Relaxed structures: amorphous P0.9Al0.1O2.4 on 4H-SiC

The learned potential PET-MAD made the insulator by melting and quenching. DFT then relaxed each cell, the stacks only partly.

A periodic stack with two interfaces, and hydrogen caps where the channel is cut (Al3C120H24O84P27Si120), relaxed in r2SCAN:
378
Lattice="9.2284 5.328 0 -9.2284 5.328 0 0 0 51.2229" pbc="T T T"
Si -1.505 2.629 0.012
Si 1.498 2.615 0.043
Si -4.615 2.698 0.022
Si -6.112 5.307 0.02
Si 0 0.044 0.06
Si -0.001 5.278 0.061
Si 1.528 8.036 0.053
C -3.057 7.122 0.502
C 6.15 7.076 0.547
C -1.565 4.425 0.6
C -7.684 4.477 0.645
C 4.554 4.478 0.586
C -6.132 7.107 0.562
C 3.073 7.132 0.607
C -1.531 9.742 0.581
C -0.011 1.776 0.745
C -4.609 4.438 0.718
C 1.526 4.396 0.662
C 0.035 7.067 0.666
Si -7.687 4.45 2.524
Si -4.614 4.439 2.549
Si -1.545 4.435 2.506
Si 1.54 4.429 2.528
Si 4.598 4.45 2.49
Si -6.146 7.105 2.492
Si -3.071 7.109 2.468
Si 0.006 7.097 2.529
Si 3.077 7.107 2.508
Si 6.153 7.095 2.487
Si -1.537 9.76 2.493
Si -0.002 1.777 2.564
C -1.538 0.888 3.142
C 1.538 0.888 3.142
C -6.152 3.552 3.142
C -3.076 3.552 3.142
C 0 3.552 3.142
C 3.076 3.552 3.142
C 6.152 3.552 3.142
C -4.614 6.216 3.142
C -1.538 6.216 3.142
C 1.538 6.216 3.142
C 4.614 6.216 3.142
C 0 8.88 3.142
Si -1.538 0.888 5.036
Si 1.538 0.888 5.036
Si -6.152 3.552 5.036
Si -3.076 3.552 5.036
Si 0 3.552 5.036
Si 3.076 3.552 5.036
Si 6.152 3.552 5.036
Si -4.614 6.216 5.036
Si -1.538 6.216 5.036
Si 1.538 6.216 5.036
Si 4.614 6.216 5.036
Si 0 8.88 5.036
C -3.076 1.776 5.666
C 0 1.776 5.666
C 3.076 1.776 5.666
C -7.69 4.44 5.666
C -4.614 4.44 5.666
C -1.538 4.44 5.666
C 1.538 4.44 5.666
C 4.614 4.44 5.666
C 7.69 4.44 5.666
C -3.076 7.104 5.666
C 0 7.104 5.666
C 3.076 7.104 5.666
Si -3.076 1.776 7.554
Si 0 1.776 7.554
Si 3.076 1.776 7.554
Si -7.69 4.44 7.554
Si -4.614 4.44 7.554
Si -1.538 4.44 7.554
Si 1.538 4.44 7.554
Si 4.614 4.44 7.554
Si 7.69 4.44 7.554
Si -3.076 7.104 7.554
Si 0 7.104 7.554
Si 3.076 7.104 7.554
C 0 0 8.178
C -4.614 2.664 8.178
C -1.538 2.664 8.178
C 1.538 2.664 8.178
C 4.614 2.664 8.178
C -6.152 5.328 8.178
C -3.076 5.328 8.178
C 0 5.328 8.178
C 3.076 5.328 8.178
C 6.152 5.328 8.178
C -1.538 7.992 8.178
C 1.538 7.992 8.178
Si 0 0 10.071
Si -4.614 2.664 10.071
Si -1.538 2.664 10.071
Si 1.538 2.664 10.071
Si 4.614 2.664 10.071
Si -6.152 5.328 10.071
Si -3.076 5.328 10.071
Si 0 5.328 10.071
Si 3.076 5.328 10.071
Si 6.152 5.328 10.071
Si -1.538 7.992 10.071
Si 1.538 7.992 10.071
C -3.076 1.776 10.702
C 0 1.776 10.702
C 3.076 1.776 10.702
C -7.69 4.44 10.702
C -4.614 4.44 10.702
C -1.538 4.44 10.702
C 1.538 4.44 10.702
C 4.614 4.44 10.702
C 7.69 4.44 10.702
C -3.076 7.104 10.702
C 0 7.104 10.702
C 3.076 7.104 10.702
H -3.076 1.776 11.772
H 0 1.776 11.772
H 3.076 1.776 11.772
H -7.69 4.44 11.772
H -4.614 4.44 11.772
H -1.538 4.44 11.772
H 1.538 4.44 11.772
H 4.614 4.44 11.772
H 7.69 4.44 11.772
H -3.076 7.104 11.772
H 0 7.104 11.772
H 3.076 7.104 11.772
H -3.076 1.776 15.632
H 0 1.776 15.632
H 3.076 1.776 15.632
H -7.69 4.44 15.632
H -4.614 4.44 15.632
H -1.538 4.44 15.632
H 1.538 4.44 15.632
H 4.614 4.44 15.632
H 7.69 4.44 15.632
H -3.076 7.104 15.632
H 0 7.104 15.632
H 3.076 7.104 15.632
C -3.076 1.776 16.702
C 0 1.776 16.702
C 3.076 1.776 16.702
C -7.69 4.44 16.702
C -4.614 4.44 16.702
C -1.538 4.44 16.702
C 1.538 4.44 16.702
C 4.614 4.44 16.702
C 7.69 4.44 16.702
C -3.076 7.104 16.702
C 0 7.104 16.702
C 3.076 7.104 16.702
Si 0 0 17.333
Si -4.614 2.664 17.333
Si -1.538 2.664 17.333
Si 1.538 2.664 17.333
Si 4.614 2.664 17.333
Si -6.152 5.328 17.333
Si -3.076 5.328 17.333
Si 0 5.328 17.333
Si 3.076 5.328 17.333
Si 6.152 5.328 17.333
Si -1.538 7.992 17.333
Si 1.538 7.992 17.333
C 0 0 19.227
C -4.614 2.664 19.227
C -1.538 2.664 19.227
C 1.538 2.664 19.227
C 4.614 2.664 19.227
C -6.152 5.328 19.227
C -3.076 5.328 19.227
C 0 5.328 19.227
C 3.076 5.328 19.227
C 6.152 5.328 19.227
C -1.538 7.992 19.227
C 1.538 7.992 19.227
Si -3.076 1.776 19.85
Si 0 1.776 19.85
Si 3.076 1.776 19.85
Si -7.69 4.44 19.85
Si -4.614 4.44 19.85
Si -1.538 4.44 19.85
Si 1.538 4.44 19.85
Si 4.614 4.44 19.85
Si 7.69 4.44 19.85
Si -3.076 7.104 19.85
Si 0 7.104 19.85
Si 3.076 7.104 19.85
C -3.076 1.776 21.738
C 0 1.776 21.738
C 3.076 1.776 21.738
C -7.69 4.44 21.738
C -4.614 4.44 21.738
C -1.538 4.44 21.738
C 1.538 4.44 21.738
C 4.614 4.44 21.738
C 7.69 4.44 21.738
C -3.076 7.104 21.738
C 0 7.104 21.738
C 3.076 7.104 21.738
Si -1.538 0.888 22.369
Si 1.538 0.888 22.369
Si -6.152 3.552 22.369
Si -3.076 3.552 22.369
Si 0 3.552 22.369
Si 3.076 3.552 22.369
Si 6.152 3.552 22.369
Si -4.614 6.216 22.369
Si -1.538 6.216 22.369
Si 1.538 6.216 22.369
Si 4.614 6.216 22.369
Si 0 8.88 22.369
C -1.538 0.888 24.262
C 1.538 0.888 24.262
C -6.152 3.552 24.262
C -3.076 3.552 24.262
C 0 3.552 24.262
C 3.076 3.552 24.262
C 6.152 3.552 24.262
C -4.614 6.216 24.262
C -1.538 6.216 24.262
C 1.538 6.216 24.262
C 4.614 6.216 24.262
C 0 8.88 24.262
Si 1.542 4.436 24.841
Si -0.004 1.779 24.91
Si 3.073 1.778 24.909
Si -4.624 4.444 24.868
Si -1.53 4.444 24.873
Si 4.619 4.44 24.906
Si -3.077 7.103 24.896
Si 0.003 7.109 24.896
Si 3.075 7.105 24.906
Si 6.149 7.094 24.89
Si -1.54 9.76 24.928
Si 1.534 9.767 24.855
C -7.703 4.447 26.698
C 1.551 4.437 26.661
C -4.644 4.454 26.742
C 3.057 1.784 26.834
C 4.624 4.444 26.807
C -1.518 4.459 26.753
C -3.089 7.096 26.784
C 0.014 7.112 26.785
C 6.14 7.086 26.776
C -0.018 1.787 26.861
C 3.074 7.114 26.854
C -1.543 9.747 26.859
Si -3.085 5.321 27.315
Si 0.062 5.33 27.335
Si -4.604 2.689 27.369
Si -1.58 2.691 27.372
Si 1.527 2.727 27.418
Si -6.197 5.321 27.368
Si 3.056 5.297 27.365
Si -4.611 7.992 27.434
Si 1.522 8.034 27.396
Si 0.012 10.638 27.39
Si 6.152 5.317 27.488
Si -1.539 7.93 27.495
O 0.382 5.269 28.938
O 4.669 2.7 29.032
O -4.398 2.917 29.018
O -1.895 2.861 29.003
O 1.48 3.046 29.036
O -3.127 5.048 28.956
O 2.872 5.126 28.984
O -8.948 5.202 29.033
O -6.437 5.171 29.027
O 1.524 8.348 29.048
O 6.212 5.316 29.128
O -1.528 7.69 29.059
P -3.132 3.615 29.607
P -7.706 4.474 29.68
P 1.573 4.509 29.714
P -4.594 7.889 30.64
P 5.755 5.418 30.674
Al -1.768 7.014 30.666
O -1.194 5.408 30.931
O 4.8 6.469 30.934
O 5.316 3.97 31.045
O -3.493 6.901 30.96
O 3.292 2.328 31.118
O -3.075 3.715 31.084
O -7.746 4.506 31.133
O 1.59 4.688 31.134
O 7.163 5.584 31.392
O -0.643 2.973 31.464
O -1.042 8.172 31.705
P -1.412 4.161 31.79
O -0.05 0.446 32.878
O -6.057 3.829 32.934
P 7.697 5.642 32.917
Al -7.822 4.599 33.063
O -1.812 4.528 33.157
P -1.058 8.214 33.255
O -2.357 1.455 33.545
O 7.277 4.264 33.529
O 0.361 8.582 33.661
O -1.801 7.08 33.845
P -5.608 4.665 34.135
O -4.261 5.333 34.109
O 2.533 4.207 34.173
O -6.861 5.522 34.329
Al -2.509 5.224 34.628
O 2.644 6.735 34.699
P 1.783 5.183 34.937
O 0.361 5.545 34.852
P -2.569 1.931 35.181
O -2.565 3.422 35.234
O 5.085 6.82 35.272
O -5.483 3.613 35.386
P 3.677 7.415 35.568
O -1.687 1.063 35.935
O -3.5 8.33 36.073
O -2.443 5.965 36.229
O -1.003 8.009 36.392
O 2.195 5.042 36.544
P -2.515 7.431 36.633
O 1.18 9.254 36.774
O 3.321 7.2 37.059
P 0.242 8.289 37.298
O 0.851 6.851 37.589
P 2.262 6.109 37.676
O -6.264 6.494 37.957
O 5.854 6.878 38.174
O -2.515 7.388 38.265
O 0.906 2.798 38.521
O -0.905 0.936 38.671
O 6.601 4.488 38.713
O -0.411 8.655 38.713
P 6.74 6.022 38.921
O 2.637 5.688 38.998
P 2.502 1.985 39.062
P -1.909 8.459 39.242
P 0.119 1.858 39.414
O 1.274 1.047 40.006
O 3.167 2.889 39.982
O -0.753 2.625 40.474
O 6.685 6.215 40.515
O -2.013 8.228 40.657
P -2.165 2.274 41.212
O -3.114 3.353 41.188
O -1.65 1.709 42.596
P -1.094 2.422 43.931
O -1.843 3.604 44.305
O 0.056 1.694 44.418
O 5.871 6.012 46.15
O 3.239 6.538 46.435
P 4.511 5.88 46.631
O -0.011 1.703 47.49
O -4.639 4.383 47.469
O 1.463 4.299 47.626
O 0.09 9.101 47.599
O -2.849 8.523 47.701
O 4.351 4.776 47.793
O 0.701 6.679 47.99
P 5.462 3.918 48.538
P 1.228 5.321 48.607
P 0.236 8.076 48.59
P 0.004 1.725 48.921
P -4.627 4.414 48.903
O 4.585 2.993 49.515
O 6.069 5.026 49.54
O 1.267 2.424 49.649
O -1.256 2.463 49.616
O -4.634 2.963 49.613
O -3.355 5.12 49.592
O -5.859 5.164 49.616
O 2.488 5.605 49.599
O -1.04 7.835 49.557
O -0.007 0.301 49.664
O 0.052 5.092 49.66
O 1.404 8.252 49.664
Si 4.605 2.723 51.151
Si -3.114 5.302 51.217
Si 6.131 5.274 51.174
Si 2.954 5.373 51.186
Si -1.434 7.954 51.16

A periodic stack with two interfaces, and hydrogen caps where the channel is cut (Al3C120H24O84P27Si120), relaxed in r2SCAN:
378
Lattice="9.2284 5.328 0 -9.2284 5.328 0 0 0 46.5534" pbc="T T T"
Si 1.533 2.726 0.013
Si 0.039 5.338 0.04
Si -4.627 7.976 0.045
Si -1.524 8.027 0.022
Si 1.502 8.001 0.023
Si -6.159 5.34 0.099
Si -3.112 5.334 0.08
Si 3.026 5.324 0.065
Si 4.522 8.002 0.069
C -0.004 1.774 0.538
C -1.544 4.448 0.544
C -3.091 1.824 0.595
C 3.049 1.797 0.65
C 4.597 4.438 0.575
C -7.696 4.452 0.636
C 7.633 4.483 0.597
C -3.065 7.124 0.631
C -4.635 4.449 0.699
C 1.522 4.443 0.736
C -0.021 7.107 0.657
C 3.009 7.088 0.685
Si -3.071 1.783 2.488
Si -0.002 1.772 2.481
Si 3.067 1.784 2.531
Si -7.689 4.441 2.524
Si -1.54 4.437 2.493
Si 4.615 4.437 2.497
Si 7.673 4.453 2.492
Si -3.068 7.111 2.525
Si 0 7.101 2.526
Si 3.056 7.098 2.54
Si -4.617 4.437 2.551
Si 1.538 4.441 2.561
C -1.538 0.888 3.142
C 1.538 0.888 3.142
C -6.152 3.552 3.142
C -3.076 3.552 3.142
C 0 3.552 3.142
C 3.076 3.552 3.142
C 6.152 3.552 3.142
C -4.614 6.216 3.142
C -1.538 6.216 3.142
C 1.538 6.216 3.142
C 4.614 6.216 3.142
C 0 8.88 3.142
Si -1.538 0.888 5.036
Si 1.538 0.888 5.036
Si -6.152 3.552 5.036
Si -3.076 3.552 5.036
Si 0 3.552 5.036
Si 3.076 3.552 5.036
Si 6.152 3.552 5.036
Si -4.614 6.216 5.036
Si -1.538 6.216 5.036
Si 1.538 6.216 5.036
Si 4.614 6.216 5.036
Si 0 8.88 5.036
C -3.076 1.776 5.666
C 0 1.776 5.666
C 3.076 1.776 5.666
C -7.69 4.44 5.666
C -4.614 4.44 5.666
C -1.538 4.44 5.666
C 1.538 4.44 5.666
C 4.614 4.44 5.666
C 7.69 4.44 5.666
C -3.076 7.104 5.666
C 0 7.104 5.666
C 3.076 7.104 5.666
Si -3.076 1.776 7.554
Si 0 1.776 7.554
Si 3.076 1.776 7.554
Si -7.69 4.44 7.554
Si -4.614 4.44 7.554
Si -1.538 4.44 7.554
Si 1.538 4.44 7.554
Si 4.614 4.44 7.554
Si 7.69 4.44 7.554
Si -3.076 7.104 7.554
Si 0 7.104 7.554
Si 3.076 7.104 7.554
C 0 0 8.178
C -4.614 2.664 8.178
C -1.538 2.664 8.178
C 1.538 2.664 8.178
C 4.614 2.664 8.178
C -6.152 5.328 8.178
C -3.076 5.328 8.178
C 0 5.328 8.178
C 3.076 5.328 8.178
C 6.152 5.328 8.178
C -1.538 7.992 8.178
C 1.538 7.992 8.178
Si 0 0 10.071
Si -4.614 2.664 10.071
Si -1.538 2.664 10.071
Si 1.538 2.664 10.071
Si 4.614 2.664 10.071
Si -6.152 5.328 10.071
Si -3.076 5.328 10.071
Si 0 5.328 10.071
Si 3.076 5.328 10.071
Si 6.152 5.328 10.071
Si -1.538 7.992 10.071
Si 1.538 7.992 10.071
C -3.076 1.776 10.702
C 0 1.776 10.702
C 3.076 1.776 10.702
C -7.69 4.44 10.702
C -4.614 4.44 10.702
C -1.538 4.44 10.702
C 1.538 4.44 10.702
C 4.614 4.44 10.702
C 7.69 4.44 10.702
C -3.076 7.104 10.702
C 0 7.104 10.702
C 3.076 7.104 10.702
H -3.076 1.776 11.772
H 0 1.776 11.772
H 3.076 1.776 11.772
H -7.69 4.44 11.772
H -4.614 4.44 11.772
H -1.538 4.44 11.772
H 1.538 4.44 11.772
H 4.614 4.44 11.772
H 7.69 4.44 11.772
H -3.076 7.104 11.772
H 0 7.104 11.772
H 3.076 7.104 11.772
H -3.076 1.776 15.632
H 0 1.776 15.632
H 3.076 1.776 15.632
H -7.69 4.44 15.632
H -4.614 4.44 15.632
H -1.538 4.44 15.632
H 1.538 4.44 15.632
H 4.614 4.44 15.632
H 7.69 4.44 15.632
H -3.076 7.104 15.632
H 0 7.104 15.632
H 3.076 7.104 15.632
C -3.076 1.776 16.702
C 0 1.776 16.702
C 3.076 1.776 16.702
C -7.69 4.44 16.702
C -4.614 4.44 16.702
C -1.538 4.44 16.702
C 1.538 4.44 16.702
C 4.614 4.44 16.702
C 7.69 4.44 16.702
C -3.076 7.104 16.702
C 0 7.104 16.702
C 3.076 7.104 16.702
Si 0 0 17.333
Si -4.614 2.664 17.333
Si -1.538 2.664 17.333
Si 1.538 2.664 17.333
Si 4.614 2.664 17.333
Si -6.152 5.328 17.333
Si -3.076 5.328 17.333
Si 0 5.328 17.333
Si 3.076 5.328 17.333
Si 6.152 5.328 17.333
Si -1.538 7.992 17.333
Si 1.538 7.992 17.333
C 0 0 19.227
C -4.614 2.664 19.227
C -1.538 2.664 19.227
C 1.538 2.664 19.227
C 4.614 2.664 19.227
C -6.152 5.328 19.227
C -3.076 5.328 19.227
C 0 5.328 19.227
C 3.076 5.328 19.227
C 6.152 5.328 19.227
C -1.538 7.992 19.227
C 1.538 7.992 19.227
Si -3.076 1.776 19.85
Si 0 1.776 19.85
Si 3.076 1.776 19.85
Si -7.69 4.44 19.85
Si -4.614 4.44 19.85
Si -1.538 4.44 19.85
Si 1.538 4.44 19.85
Si 4.614 4.44 19.85
Si 7.69 4.44 19.85
Si -3.076 7.104 19.85
Si 0 7.104 19.85
Si 3.076 7.104 19.85
C -3.076 1.776 21.738
C 0 1.776 21.738
C 3.076 1.776 21.738
C -7.69 4.44 21.738
C -4.614 4.44 21.738
C -1.538 4.44 21.738
C 1.538 4.44 21.738
C 4.614 4.44 21.738
C 7.69 4.44 21.738
C -3.076 7.104 21.738
C 0 7.104 21.738
C 3.076 7.104 21.738
Si -1.538 0.888 22.369
Si 1.538 0.888 22.369
Si -6.152 3.552 22.369
Si -3.076 3.552 22.369
Si 0 3.552 22.369
Si 3.076 3.552 22.369
Si 6.152 3.552 22.369
Si -4.614 6.216 22.369
Si -1.538 6.216 22.369
Si 1.538 6.216 22.369
Si 4.614 6.216 22.369
Si 0 8.88 22.369
C -1.538 0.888 24.262
C 1.538 0.888 24.262
C -6.152 3.552 24.262
C -3.076 3.552 24.262
C 0 3.552 24.262
C 3.076 3.552 24.262
C 6.152 3.552 24.262
C -4.614 6.216 24.262
C -1.538 6.216 24.262
C 1.538 6.216 24.262
C 4.614 6.216 24.262
C 0 8.88 24.262
Si 1.543 4.436 24.833
Si -0.001 1.768 24.894
Si -4.607 4.438 24.917
Si -1.54 4.44 24.903
Si 4.617 4.446 24.882
Si -6.147 7.095 24.906
Si -3.077 7.104 24.884
Si 0 7.102 24.894
Si 3.08 7.106 24.904
Si 6.152 7.102 24.853
Si -1.536 9.758 24.919
Si 1.537 9.765 24.854
C 1.557 4.419 26.665
C -3.081 7.103 26.737
C 6.163 7.092 26.681
C 1.543 9.752 26.68
C 0.002 1.755 26.809
C -4.59 4.428 26.846
C -1.531 4.436 26.825
C 4.623 4.456 26.76
C -6.14 7.076 26.829
C 0.011 7.084 26.796
C 3.086 7.104 26.836
C -1.526 9.734 26.855
Si 1.547 2.66 27.322
Si 0.047 5.296 27.325
Si 3.073 5.302 27.331
Si -4.555 2.631 27.415
Si -1.564 2.631 27.371
Si 4.639 2.684 27.408
Si -6.173 5.268 27.401
Si 6.162 5.346 27.379
Si -3.067 5.373 27.447
Si -1.557 7.926 27.444
Si 1.531 8.016 27.383
Si 0.049 10.614 27.403
O -1.777 2.482 28.995
O 1.516 2.947 28.972
O 4.786 2.941 28.963
O -6.397 4.976 28.996
O 0.342 5.142 28.969
O 2.822 5.136 28.993
O -8.897 5.174 29.027
O 6.192 5.628 28.997
O 4.94 7.79 29.04
O 1.457 8.251 29.013
O -3.032 5.597 29.07
O -1.603 7.666 29.058
P 1.574 4.388 29.533
P 6.215 7.06 29.714
P 1.549 9.7 29.727
P -2.23 6.579 30.091
P 4.461 2.654 30.577
O -5.784 6.932 30.602
O -1.24 5.883 30.878
O -3.273 7.367 30.897
O 1.545 4.339 31.01
O -2.927 1.707 31.142
O 4.344 3.965 31.223
O 1.537 9.674 31.161
P 1.641 4.047 32.612
O 2.17 2.766 33.007
O 0.15 4.472 32.984
O -4.178 5.785 32.985
O -4.061 2.7 33.241
O 2.211 5.42 33.159
O 0.222 7.163 33.279
P 0.682 5.862 33.71
O -6.365 5.351 34.301
P -4.783 5.574 34.263
P -4.194 2.848 34.659
O 0.486 0.857 34.767
O -4.259 4.376 35.189
O 0.729 5.465 35.161
O 3.571 7.648 35.167
P -7.52 5.696 35.32
O -4.591 6.782 35.308
O -3.232 2.145 35.66
O -1.294 3.674 35.865
O 1.658 9.662 36.174
O 3.22 5.554 36.295
Al -0.282 4.967 36.54
O -6.782 6.571 36.454
O -1.054 6.578 36.45
O -2.708 8.502 36.462
P -1.919 2.473 36.569
P 3.255 7.1 36.591
O 3.725 3.282 36.657
P -5.309 7.064 36.656
O 1.671 7.362 36.822
O -1.164 1.292 36.912
O 1.308 4.052 37.087
P 2.733 4.367 37.2
P -1.697 7.738 37.178
P 1.154 8.764 37.321
O -0.325 8.784 37.464
O 4.025 7.623 37.689
O -4.645 6.506 37.843
O -2.664 3.125 37.873
O 5.576 5.456 38.215
O -0.794 4.744 38.293
O 3.145 4.677 38.639
O -1.959 7.361 38.625
O 1.96 9.136 38.586
P -2.006 4.118 38.898
P 4.763 4.661 39.105
Al -3.462 6.849 39.343
O 4.974 3.223 39.404
O -3.084 5.02 39.409
O 1.435 1.111 39.528
O -1.446 3.206 40.089
P 1.95 8.513 40.129
O 7.696 5.907 40.27
O 0.859 7.581 40.268
O 3.398 7.738 40.26
O 4.414 5.384 40.512
O -5.593 6.486 40.711
P -1.856 1.869 40.816
O -3.48 2.163 40.836
P -7.229 6.143 40.844
O -7.005 4.431 40.952
P 4.365 6.827 41.045
O -3.291 6.994 41.132
P -4.647 7.211 41.757
O 1.573 1.198 42.187
O -1.341 2.079 42.296
O 4.173 3.128 42.379
O 4.001 6.688 42.493
O 1.603 4.575 42.821
O -0.028 8.836 42.807
O -4.646 6.006 42.938
O -1.366 4.536 43.079
O -3.317 2.922 43.382
P -1.831 3.198 43.371
Al 4.946 6.91 43.963
P -0.023 8.854 44.244
P 1.591 4.519 44.254
P -4.664 6.153 44.425
O -1.343 2.617 44.805
O 1.61 3.061 44.944
O 5.825 5.648 44.852
O -4.623 7.617 44.947
O -1.288 8.136 44.939
O 1.23 8.143 44.947
O -0.014 10.314 44.914
O 2.854 5.234 44.969
O 0.369 5.255 44.986
O -3.406 5.438 44.987
O -5.934 5.467 44.987
O 4.15 7.945 45.084
Si -1.54 2.666 46.444
Si 6.079 5.406 46.432
Si -0.023 10.629 46.537
